Relaxed structures from a DFT study of these cases:
- acetylacetone (enol) adsorbed on bare C54-TiSi2(001)
- the reaction Hacac → acac* + H* (by O-H scission; Hacac = acetylacetone (enol)) on bare C54-TiSi2(001)
- the reaction Hacac → C5H7O2* + H* (by C-H scission, with further changes of bonds; Hacac = acetylacetone (enol)) on bare C54-TiSi2(001)

They can include metastable forms and reference structures, such as a clean host or a free molecule. Learned potentials proposed many of the starting structures, and made any amorphous part.

A slab (C5H8O2Si64Ti32), relaxed in r2SCAN+rVV10 with the first 48 atoms held:
111
Lattice="12.5473 0 0 -1.763 12.492 0 0 0 27.5" pbc="T T F"
Si 4.962 0.254 6
Ti 2.242 0.781 6
Si 12.07 1.307 6
Si 9.447 1.816 6
Ti 6.727 2.342 6
Si 4.008 2.869 6
Si 1.384 3.377 6
Ti 11.212 3.904 6
Si 8.493 4.43 6
Si 5.869 4.939 6
Ti 3.15 5.465 6
Si 0.43 5.992 6
Si 10.354 6.5 6
Ti 7.634 7.027 6
Si 4.915 7.553 6
Si 2.292 8.062 6
Ti -0.428 8.588 6
Si 9.4 9.115 6
Si 6.776 9.623 6
Ti 4.057 10.15 6
Si 1.338 10.676 6
Si -1.286 11.184 6
Ti 8.542 11.711 6
Si 5.822 12.238 6
Ti 0 0 8.127
Si 9.828 0.527 8.127
Si 7.204 1.035 8.127
Ti 4.485 1.562 8.127
Si 1.765 2.088 8.127
Si 11.689 2.596 8.127
Ti 8.97 3.123 8.127
Si 6.25 3.65 8.127
Si 3.627 4.158 8.127
Ti 0.907 4.684 8.127
Si 10.735 5.211 8.127
Si 8.112 5.719 8.127
Ti 5.392 6.246 8.127
Si 2.673 6.773 8.127
Si 0.049 7.281 8.127
Ti 9.877 7.808 8.127
Si 7.158 8.334 8.127
Si 4.534 8.842 8.127
Ti 1.814 9.369 8.127
Si -0.905 9.896 8.127
Si 9.019 10.404 8.127
Ti 6.299 10.93 8.127
Si 3.58 11.457 8.127
Si 0.956 11.965 8.127
Ti 2.706 3.114 10.247
Ti 8.071 9.38 10.238
Si 9.87 11.428 10.22
Ti 4.498 12.489 10.243
Si 3.541 0.569 10.285
Si 0.929 1.037 10.257
Si 8.04 2.052 10.272
Si 5.437 2.543 10.286
Si -0.027 3.637 10.265
Si 9.877 4.187 10.308
Ti 7.179 4.696 10.32
Si 4.489 5.179 10.253
Si 1.854 5.659 10.281
Ti -0.865 6.239 10.312
Si 8.925 6.823 10.296
Si 6.302 7.313 10.254
Ti 3.591 7.807 10.347
Si 0.897 8.324 10.261
Si 10.805 8.834 10.253
Si 5.347 9.945 10.292
Si 2.729 10.44 10.256
Ti 0.037 10.923 10.317
Si 7.234 11.944 10.309
Ti 10.745 1.589 10.4
Si 11.282 0.027 12.285
Si 7.753 3.249 12.339
Si 5.844 1.219 12.439
Si 3.184 1.93 12.444
Ti 0.475 2.32 12.395
Ti 5.02 3.863 12.386
Si -0.36 4.793 12.373
Si 6.621 6.17 12.356
Si 4.078 6.272 12.382
Ti 1.41 6.983 12.351
Si 11.15 7.671 12.35
Si 8.497 8.184 12.426
Ti 5.79 8.63 12.392
Si 3.094 9.333 12.391
Si 0.564 9.455 12.399
Ti 10.362 10.136 12.379
Si 7.632 10.593 12.438
Ti 2.201 11.753 12.39
Si -0.482 12.352 12.371
Ti 8.56 0.754 12.502
Si 2.283 4.316 12.468
Ti 9.375 5.534 12.546
Si 4.974 11.296 12.454
Si 10.273 3.072 12.636
O 9.363 5.404 14.411
O 9.316 1.211 14.456
H 12.01 1.275 14.452
C 10.181 2.485 14.545
H 8.589 1.35 15.081
C 11.537 2.049 15.079
H -0.361 2.928 15.138
C 9.495 3.341 15.546
C 9.148 4.646 15.466
H 11.47 1.621 16.085
H 7.532 5.778 16.251
H 9.327 2.861 16.511
C 8.487 5.372 16.596
H 9.102 6.222 16.9
H 8.315 4.725 17.454

A slab (C5H8O2Si64Ti32), relaxed in r2SCAN+rVV10 with the first 48 atoms held:
111
Lattice="12.5473 0 0 -1.763 12.492 0 0 0 27.5" pbc="T T F"
Si 4.962 0.254 6
Ti 2.242 0.781 6
Si 12.07 1.307 6
Si 9.447 1.816 6
Ti 6.727 2.342 6
Si 4.008 2.869 6
Si 1.384 3.377 6
Ti 11.212 3.904 6
Si 8.493 4.43 6
Si 5.869 4.939 6
Ti 3.15 5.465 6
Si 0.43 5.992 6
Si 10.354 6.5 6
Ti 7.634 7.027 6
Si 4.915 7.553 6
Si 2.292 8.062 6
Ti -0.428 8.588 6
Si 9.4 9.115 6
Si 6.776 9.623 6
Ti 4.057 10.15 6
Si 1.338 10.676 6
Si -1.286 11.184 6
Ti 8.542 11.711 6
Si 5.822 12.238 6
Ti 0 0 8.127
Si 9.828 0.527 8.127
Si 7.204 1.035 8.127
Ti 4.485 1.562 8.127
Si 1.765 2.088 8.127
Si 11.689 2.596 8.127
Ti 8.97 3.123 8.127
Si 6.25 3.65 8.127
Si 3.627 4.158 8.127
Ti 0.907 4.684 8.127
Si 10.735 5.211 8.127
Si 8.112 5.719 8.127
Ti 5.392 6.246 8.127
Si 2.673 6.773 8.127
Si 0.049 7.281 8.127
Ti 9.877 7.808 8.127
Si 7.158 8.334 8.127
Si 4.534 8.842 8.127
Ti 1.814 9.369 8.127
Si -0.905 9.896 8.127
Si 9.019 10.404 8.127
Ti 6.299 10.93 8.127
Si 3.58 11.457 8.127
Si 0.956 11.965 8.127
Ti 6.268 0.002 10.235
Ti 2.703 3.113 10.242
Si -0.021 3.64 10.245
Ti 8.081 9.384 10.244
Si 9.863 11.443 10.249
Si 3.539 0.561 10.288
Si 0.93 1.044 10.252
Ti 10.757 1.56 10.316
Si 8.057 2.049 10.257
Si 5.43 2.554 10.292
Si 9.885 4.159 10.264
Ti 7.188 4.689 10.338
Si 4.473 5.208 10.261
Si 1.844 5.694 10.303
Ti 11.649 6.24 10.307
Si 8.936 6.838 10.283
Si 6.294 7.321 10.268
Si 0.881 8.308 10.286
Si 10.82 8.843 10.258
Si 5.353 9.928 10.303
Si 2.754 10.391 10.29
Ti 0.046 10.923 10.314
Si 7.245 11.928 10.281
Ti 3.594 7.813 10.425
Si -0.408 4.775 12.339
Si 11.273 0.101 12.354
Ti 8.555 0.719 12.395
Si 3.167 1.889 12.436
Ti 0.412 2.336 12.387
Si 10.19 3.018 12.401
Si 7.662 3.164 12.382
Ti 4.994 3.871 12.387
Si 2.247 4.342 12.399
Ti 9.349 5.501 12.351
Si 6.683 6.184 12.388
Si 4.137 6.293 12.407
Si 11.076 7.655 12.362
Si 0.622 9.506 12.396
Ti 10.413 10.168 12.391
Si 7.705 10.639 12.432
Si 4.857 11.28 12.405
Ti 2.203 11.725 12.387
Si -0.471 12.381 12.36
Si 5.804 1.196 12.456
Ti 1.263 6.947 12.535
Si 8.557 8.201 12.454
Ti 5.904 8.666 12.48
Si 3.143 9.216 12.643
O 1.436 6.96 14.424
O 5.231 9.014 14.436
C 3.757 8.788 14.548
C 2.508 6.648 15.13
C 3.629 7.41 15.099
H 3.393 10.844 15.139
H 5.681 8.726 15.241
H 2.195 4.549 15.261
C 3.203 9.829 15.504
H 2.126 9.677 15.601
H 4.462 7.066 15.71
C 2.402 5.393 15.928
H 3.31 5.19 16.493
H 3.651 9.729 16.5
H 1.557 5.473 16.616

A slab (C5H8O2Si64Ti32), relaxed in r2SCAN+rVV10 with the first 48 atoms held:
111
Lattice="12.5473 0 0 -1.763 12.492 0 0 0 27.5" pbc="T T F"
Si 4.962 0.254 6
Ti 2.242 0.781 6
Si 12.07 1.307 6
Si 9.447 1.816 6
Ti 6.727 2.342 6
Si 4.008 2.869 6
Si 1.384 3.377 6
Ti 11.212 3.904 6
Si 8.493 4.43 6
Si 5.869 4.939 6
Ti 3.15 5.465 6
Si 0.43 5.992 6
Si 10.354 6.5 6
Ti 7.634 7.027 6
Si 4.915 7.553 6
Si 2.292 8.062 6
Ti -0.428 8.588 6
Si 9.4 9.115 6
Si 6.776 9.623 6
Ti 4.057 10.15 6
Si 1.338 10.676 6
Si -1.286 11.184 6
Ti 8.542 11.711 6
Si 5.822 12.238 6
Ti 0 0 8.127
Si 9.828 0.527 8.127
Si 7.204 1.035 8.127
Ti 4.485 1.562 8.127
Si 1.765 2.088 8.127
Si 11.689 2.596 8.127
Ti 8.97 3.123 8.127
Si 6.25 3.65 8.127
Si 3.627 4.158 8.127
Ti 0.907 4.684 8.127
Si 10.735 5.211 8.127
Si 8.112 5.719 8.127
Ti 5.392 6.246 8.127
Si 2.673 6.773 8.127
Si 0.049 7.281 8.127
Ti 9.877 7.808 8.127
Si 7.158 8.334 8.127
Si 4.534 8.842 8.127
Ti 1.814 9.369 8.127
Si -0.905 9.896 8.127
Si 9.019 10.404 8.127
Ti 6.299 10.93 8.127
Si 3.58 11.457 8.127
Si 0.956 11.965 8.127
Ti 10.769 1.556 10.244
Ti 3.593 7.813 10.247
Si 5.362 9.899 10.249
Si 3.549 0.501 10.277
Si 0.944 0.995 10.287
Si 8.037 2.067 10.279
Si 5.406 2.594 10.274
Ti 2.705 3.129 10.312
Si -0.004 3.618 10.254
Si 9.915 4.102 10.291
Ti 7.185 4.683 10.308
Si 4.445 5.267 10.28
Si 1.813 5.75 10.256
Ti 11.652 6.249 10.342
Si 8.956 6.764 10.268
Si 6.326 7.284 10.266
Si 0.864 8.374 10.283
Si 10.791 8.876 10.26
Ti 8.096 9.357 10.281
Si 2.759 10.385 10.302
Ti 0.021 10.927 10.251
Si 9.844 11.501 10.289
Si 7.241 11.956 10.279
Ti 6.259 0.006 10.378
Si 11.234 0.374 12.443
Si 3.237 1.705 12.376
Ti 0.528 2.317 12.401
Si 7.658 3.245 12.381
Ti 4.88 3.943 12.354
Si 2.181 4.598 12.367
Si -0.377 4.739 12.37
Ti 9.452 5.425 12.366
Si 6.618 6.084 12.386
Si 4.039 6.598 12.448
Ti 1.302 7.056 12.393
Si 11.132 7.761 12.393
Si 8.573 7.924 12.397
Ti 5.87 8.625 12.387
Si 3.167 9.045 12.426
Si 0.48 9.667 12.425
Ti 10.269 10.2 12.397
Si 7.584 10.678 12.36
Si 5.102 11.127 12.436
Si -0.441 12.177 12.423
Ti 8.543 0.741 12.47
Si 5.732 1.468 12.543
Si 10.317 2.763 12.461
Ti 2.255 11.647 12.474
O 5.461 12.196 13.926
C 6.084 0.572 14.277
C 3.154 12.197 14.692
H 3.945 0.197 14.762
H 7.387 2.092 15.11
H 5.158 10.997 15.19
C 6.52 1.494 15.402
C 3.285 11.036 15.409
H 5.706 2.181 15.648
H 2.17 9.248 15.634
O 4.466 10.47 15.653
H 1.198 10.731 15.763
C 2.156 10.276 16.004
H 6.767 0.923 16.302
H 2.288 10.236 17.089

A slab (C5H8O2Si64Ti32), relaxed in r2SCAN+rVV10 with the first 48 atoms held:
111
Lattice="12.5473 0 0 -1.763 12.492 0 0 0 27.5" pbc="T T F"
Si 4.962 0.254 6
Ti 2.242 0.781 6
Si 12.07 1.307 6
Si 9.447 1.816 6
Ti 6.727 2.342 6
Si 4.008 2.869 6
Si 1.384 3.377 6
Ti 11.212 3.904 6
Si 8.493 4.43 6
Si 5.869 4.939 6
Ti 3.15 5.465 6
Si 0.43 5.992 6
Si 10.354 6.5 6
Ti 7.634 7.027 6
Si 4.915 7.553 6
Si 2.292 8.062 6
Ti -0.428 8.588 6
Si 9.4 9.115 6
Si 6.776 9.623 6
Ti 4.057 10.15 6
Si 1.338 10.676 6
Si -1.286 11.184 6
Ti 8.542 11.711 6
Si 5.822 12.238 6
Ti 0 0 8.127
Si 9.828 0.527 8.127
Si 7.204 1.035 8.127
Ti 4.485 1.562 8.127
Si 1.765 2.088 8.127
Si 11.689 2.596 8.127
Ti 8.97 3.123 8.127
Si 6.25 3.65 8.127
Si 3.627 4.158 8.127
Ti 0.907 4.684 8.127
Si 10.735 5.211 8.127
Si 8.112 5.719 8.127
Ti 5.392 6.246 8.127
Si 2.673 6.773 8.127
Si 0.049 7.281 8.127
Ti 9.877 7.808 8.127
Si 7.158 8.334 8.127
Si 4.534 8.842 8.127
Ti 1.814 9.369 8.127
Si -0.905 9.896 8.127
Si 9.019 10.404 8.127
Ti 6.299 10.93 8.127
Si 3.58 11.457 8.127
Si 0.956 11.965 8.127
Si 0.892 1.096 10.249
Ti 2.696 3.121 10.236
Si 9.882 4.187 10.247
Ti 11.663 6.255 10.244
Ti 4.504 12.487 10.238
Si 3.534 0.58 10.284
Ti 10.748 1.576 10.328
Si 8.054 2.058 10.26
Si 5.428 2.532 10.275
Si -0.048 3.71 10.279
Ti 7.171 4.66 10.331
Si 4.463 5.177 10.266
Si 1.849 5.665 10.3
Si 8.918 6.816 10.311
Si 6.336 7.314 10.307
Ti 3.627 7.794 10.331
Si 0.931 8.29 10.255
Si 10.852 8.801 10.301
Ti 8.088 9.351 10.316
Si 5.35 9.957 10.299
Si 2.716 10.422 10.261
Ti 0.024 10.947 10.328
Si 9.869 11.454 10.253
Si 7.242 11.923 10.275
Si 1.307 0.044 12.389
Si 11.34 0.126 12.372
Ti 8.574 0.735 12.387
Si 5.816 1.191 12.447
Ti 0.358 2.432 12.386
Si 10.2 3.075 12.383
Si 7.653 3.153 12.368
Ti 4.951 3.798 12.367
Si -0.51 5.045 12.442
Ti 9.312 5.476 12.367
Si 6.367 6.013 12.377
Si 3.956 6.251 12.442
Ti 1.393 6.968 12.4
Ti 5.67 8.611 12.411
Si 3.074 9.286 12.388
Si 0.592 9.401 12.38
Ti 10.582 10.239 12.375
Si 7.715 10.74 12.386
Ti 2.151 11.735 12.373
Si 3.069 1.916 12.456
Si 2.283 4.281 12.466
Si 11.211 7.423 12.478
Si 4.866 11.339 12.476
Si 8.911 8.377 12.597
O 7.661 6.176 13.611
C 7.996 7.551 14.13
C 6.733 8.244 14.581
H 6.774 9.33 14.634
H 9.846 6.819 15.017
H 6.474 5.902 15.113
C 8.928 7.332 15.316
C 5.764 7.643 15.338
O 5.749 6.333 15.603
H 3.689 7.907 15.702
H 9.206 8.3 15.736
H 4.627 9.417 15.701
C 4.638 8.366 15.983
H 8.432 6.748 16.097
H 4.736 8.279 17.069

A slab (C5H8O2Si64Ti32), relaxed in r2SCAN+rVV10 with the first 48 atoms held:
111
Lattice="12.5473 0 0 -1.763 12.492 0 0 0 27.5" pbc="T T F"
Si 4.962 0.254 6
Ti 2.242 0.781 6
Si 12.07 1.307 6
Si 9.447 1.816 6
Ti 6.727 2.342 6
Si 4.008 2.869 6
Si 1.384 3.377 6
Ti 11.212 3.904 6
Si 8.493 4.43 6
Si 5.869 4.939 6
Ti 3.15 5.465 6
Si 0.43 5.992 6
Si 10.354 6.5 6
Ti 7.634 7.027 6
Si 4.915 7.553 6
Si 2.292 8.062 6
Ti -0.428 8.588 6
Si 9.4 9.115 6
Si 6.776 9.623 6
Ti 4.057 10.15 6
Si 1.338 10.676 6
Si -1.286 11.184 6
Ti 8.542 11.711 6
Si 5.822 12.238 6
Ti 0 0 8.127
Si 9.828 0.527 8.127
Si 7.204 1.035 8.127
Ti 4.485 1.562 8.127
Si 1.765 2.088 8.127
Si 11.689 2.596 8.127
Ti 8.97 3.123 8.127
Si 6.25 3.65 8.127
Si 3.627 4.158 8.127
Ti 0.907 4.684 8.127
Si 10.735 5.211 8.127
Si 8.112 5.719 8.127
Ti 5.392 6.246 8.127
Si 2.673 6.773 8.127
Si 0.049 7.281 8.127
Ti 9.877 7.808 8.127
Si 7.158 8.334 8.127
Si 4.534 8.842 8.127
Ti 1.814 9.369 8.127
Si -0.905 9.896 8.127
Si 9.019 10.404 8.127
Ti 6.299 10.93 8.127
Si 3.58 11.457 8.127
Si 0.956 11.965 8.127
Ti 2.708 3.124 10.246
Ti -0.877 6.245 10.242
Ti 8.077 9.367 10.231
Si 9.893 11.402 10.214
Ti 4.504 12.487 10.244
Si 3.532 0.574 10.291
Si 0.913 1.061 10.283
Si 8.038 2.06 10.291
Si 5.432 2.545 10.289
Si -0.037 3.665 10.331
Si 9.893 4.187 10.275
Ti 7.183 4.685 10.326
Si 4.481 5.178 10.256
Si 1.853 5.664 10.291
Si 8.927 6.828 10.276
Si 6.299 7.312 10.256
Ti 3.601 7.809 10.348
Si 0.902 8.306 10.261
Si 10.825 8.803 10.29
Si 5.347 9.944 10.286
Si 2.727 10.44 10.262
Ti 0.032 10.924 10.31
Si 7.242 11.93 10.31
Ti 10.743 1.583 10.384
Si 9.476 12.49 12.259
Si 5.886 1.212 12.446
Si 3.141 1.904 12.431
Si 7.719 3.244 12.401
Ti 5.009 3.859 12.391
Si 2.186 4.343 12.443
Si -0.498 5.01 12.422
Ti 9.34 5.532 12.371
Si 6.648 6.179 12.376
Si 4.124 6.281 12.379
Ti 1.411 6.981 12.388
Si 11.21 7.478 12.431
Si 8.542 8.18 12.436
Ti 5.768 8.623 12.38
Si 3.062 9.326 12.394
Si 0.529 9.44 12.381
Ti 10.399 10.131 12.403
Si 7.648 10.554 12.43
Ti 2.204 11.763 12.398
Si -0.499 12.344 12.369
Ti 8.595 0.73 12.49
Si 10.201 3.082 12.545
Si 4.962 11.294 12.458
Ti 0.384 2.306 12.588
O 12.023 2.073 14.28
C 10.649 2.49 14.37
C 9.721 1.347 14.728
H 8.677 1.626 14.887
H 11.93 0.633 15.081
H 11.184 4.438 15.138
C 10.126 0.189 15.341
C 10.534 3.6 15.404
H 9.503 3.96 15.472
H 7.651 10.687 15.478
O 9.648 12.363 15.471
H 6.404 11.923 15.755
C 7.448 11.666 15.921
H 10.833 3.227 16.389
H 7.644 11.585 16.993

A slab (C5H8O2Si64Ti32), relaxed in r2SCAN+rVV10 with the first 48 atoms held:
111
Lattice="12.5473 0 0 -1.763 12.492 0 0 0 27.5" pbc="T T F"
Si 4.962 0.254 6
Ti 2.242 0.781 6
Si 12.07 1.307 6
Si 9.447 1.816 6
Ti 6.727 2.342 6
Si 4.008 2.869 6
Si 1.384 3.377 6
Ti 11.212 3.904 6
Si 8.493 4.43 6
Si 5.869 4.939 6
Ti 3.15 5.465 6
Si 0.43 5.992 6
Si 10.354 6.5 6
Ti 7.634 7.027 6
Si 4.915 7.553 6
Si 2.292 8.062 6
Ti -0.428 8.588 6
Si 9.4 9.115 6
Si 6.776 9.623 6
Ti 4.057 10.15 6
Si 1.338 10.676 6
Si -1.286 11.184 6
Ti 8.542 11.711 6
Si 5.822 12.238 6
Ti 0 0 8.127
Si 9.828 0.527 8.127
Si 7.204 1.035 8.127
Ti 4.485 1.562 8.127
Si 1.765 2.088 8.127
Si 11.689 2.596 8.127
Ti 8.97 3.123 8.127
Si 6.25 3.65 8.127
Si 3.627 4.158 8.127
Ti 0.907 4.684 8.127
Si 10.735 5.211 8.127
Si 8.112 5.719 8.127
Ti 5.392 6.246 8.127
Si 2.673 6.773 8.127
Si 0.049 7.281 8.127
Ti 9.877 7.808 8.127
Si 7.158 8.334 8.127
Si 4.534 8.842 8.127
Ti 1.814 9.369 8.127
Si -0.905 9.896 8.127
Si 9.019 10.404 8.127
Ti 6.299 10.93 8.127
Si 3.58 11.457 8.127
Si 0.956 11.965 8.127
Ti 6.283 0.006 10.242
Ti 2.705 3.119 10.223
Ti 11.66 6.242 10.223
Ti 8.076 9.368 10.24
Si 3.544 0.549 10.313
Si 0.931 1.046 10.273
Ti 10.766 1.563 10.329
Si 8.066 2.057 10.255
Si 5.436 2.543 10.289
Si -0.043 3.703 10.274
Si 9.872 4.196 10.253
Ti 7.181 4.687 10.337
Si 4.486 5.176 10.255
Si 1.861 5.66 10.276
Si 8.925 6.828 10.282
Si 6.292 7.318 10.254
Ti 3.599 7.808 10.33
Si 0.896 8.318 10.276
Si 10.816 8.815 10.292
Si 5.343 9.953 10.283
Si 2.727 10.444 10.287
Si 9.858 11.43 10.284
Si 7.251 11.913 10.285
Ti 0.023 10.919 10.484
Si 11.342 0.115 12.396
Ti 8.622 0.747 12.384
Si 3.081 1.901 12.407
Ti 0.358 2.41 12.361
Si 10.23 3.075 12.371
Si 7.705 3.165 12.379
Ti 5.016 3.862 12.386
Si 2.278 4.297 12.432
Si -0.486 5.062 12.441
Ti 9.333 5.513 12.381
Si 6.661 6.218 12.382
Si 4.145 6.308 12.367
Ti 1.44 6.93 12.377
Si 11.244 7.467 12.394
Si 8.506 8.157 12.449
Ti 5.747 8.639 12.377
Si 2.972 9.252 12.368
Ti 10.353 10.105 12.447
Si 7.632 10.575 12.434
Si 4.978 11.298 12.437
Si 5.866 1.226 12.453
Ti 2.269 11.769 12.522
Si 0.472 9.27 12.606
Si -0.494 12.478 12.567
O 0.484 9.244 14.422
C -0.125 12.063 14.442
O 1.313 11.653 14.463
H 1.309 10.689 14.679
C -0.716 9.646 14.942
C -1.046 10.962 14.873
H 2.207 1.541 15.1
H 11.025 7.679 15.194
C 1.515 0.748 15.388
H 0.495 1.143 15.354
H 10.584 11.281 15.356
C 11.101 8.622 15.739
H 10.106 8.964 16.018
H 1.733 0.447 16.418
H -0.871 8.425 16.65

A slab (C5H8O2Si64Ti32), relaxed in r2SCAN+rVV10 with the first 48 atoms held:
111
Lattice="12.5473 0 0 -1.763 12.492 0 0 0 27.5" pbc="T T F"
Si 4.962 0.254 6
Ti 2.242 0.781 6
Si 12.07 1.307 6
Si 9.447 1.816 6
Ti 6.727 2.342 6
Si 4.008 2.869 6
Si 1.384 3.377 6
Ti 11.212 3.904 6
Si 8.493 4.43 6
Si 5.869 4.939 6
Ti 3.15 5.465 6
Si 0.43 5.992 6
Si 10.354 6.5 6
Ti 7.634 7.027 6
Si 4.915 7.553 6
Si 2.292 8.062 6
Ti -0.428 8.588 6
Si 9.4 9.115 6
Si 6.776 9.623 6
Ti 4.057 10.15 6
Si 1.338 10.676 6
Si -1.286 11.184 6
Ti 8.542 11.711 6
Si 5.822 12.238 6
Ti 0 0 8.127
Si 9.828 0.527 8.127
Si 7.204 1.035 8.127
Ti 4.485 1.562 8.127
Si 1.765 2.088 8.127
Si 11.689 2.596 8.127
Ti 8.97 3.123 8.127
Si 6.25 3.65 8.127
Si 3.627 4.158 8.127
Ti 0.907 4.684 8.127
Si 10.735 5.211 8.127
Si 8.112 5.719 8.127
Ti 5.392 6.246 8.127
Si 2.673 6.773 8.127
Si 0.049 7.281 8.127
Ti 9.877 7.808 8.127
Si 7.158 8.334 8.127
Si 4.534 8.842 8.127
Ti 1.814 9.369 8.127
Si -0.905 9.896 8.127
Si 9.019 10.404 8.127
Ti 6.299 10.93 8.127
Si 3.58 11.457 8.127
Si 0.956 11.965 8.127
Si 9.873 4.195 10.239
Ti 3.595 7.819 10.235
Ti 8.092 9.366 10.236
Ti 4.512 12.472 10.234
Si 3.554 0.533 10.29
Si 0.927 1.047 10.284
Ti 10.755 1.554 10.343
Si 8.056 2.078 10.269
Si 5.422 2.567 10.324
Si -0.036 3.674 10.278
Ti 7.167 4.706 10.309
Si 4.442 5.246 10.312
Si 1.846 5.705 10.257
Ti 11.66 6.259 10.27
Si 8.921 6.809 10.273
Si 6.313 7.312 10.274
Si 0.879 8.324 10.254
Si 10.811 8.836 10.267
Si 5.359 9.913 10.293
Si 2.764 10.375 10.272
Ti 0.026 10.93 10.316
Si 9.862 11.443 10.251
Si 7.253 11.918 10.313
Ti 2.713 3.113 10.414
Si 10.2 3.067 12.314
Ti 8.573 0.798 12.442
Si 5.81 1.175 12.394
Si 7.607 3.243 12.372
Si -0.374 4.936 12.382
Ti 9.38 5.502 12.381
Si 6.612 6.122 12.387
Si 3.992 6.573 12.391
Ti 1.351 6.995 12.377
Si 11.14 7.604 12.383
Si 8.546 8.096 12.407
Ti 5.825 8.628 12.435
Si 3.122 9.08 12.404
Si 0.567 9.485 12.37
Ti 10.353 10.158 12.377
Si 7.688 10.569 12.429
Si 5.016 11.248 12.416
Ti 2.273 11.666 12.376
Si -0.474 12.379 12.39
Si 11.116 0.08 12.456
Ti 0.36 2.358 12.48
Ti 4.939 3.94 12.502
Si 2.237 4.535 12.514
Si 3.243 1.682 12.626
H 10.095 0.646 13.662
O 3.213 4.109 13.922
O 0.466 2.395 14.317
C 3.393 2.712 14.39
H 5.613 3.143 14.386
C 4.793 2.734 15.008
H 5.124 1.725 15.26
C 1.135 2.157 15.43
C 2.475 2.295 15.484
H 4.772 3.353 15.909
H 12.264 0.845 16.313
H 2.945 2.073 16.436
C 0.285 1.739 16.584
H 12.106 2.522 16.814
H 0.882 1.533 17.469
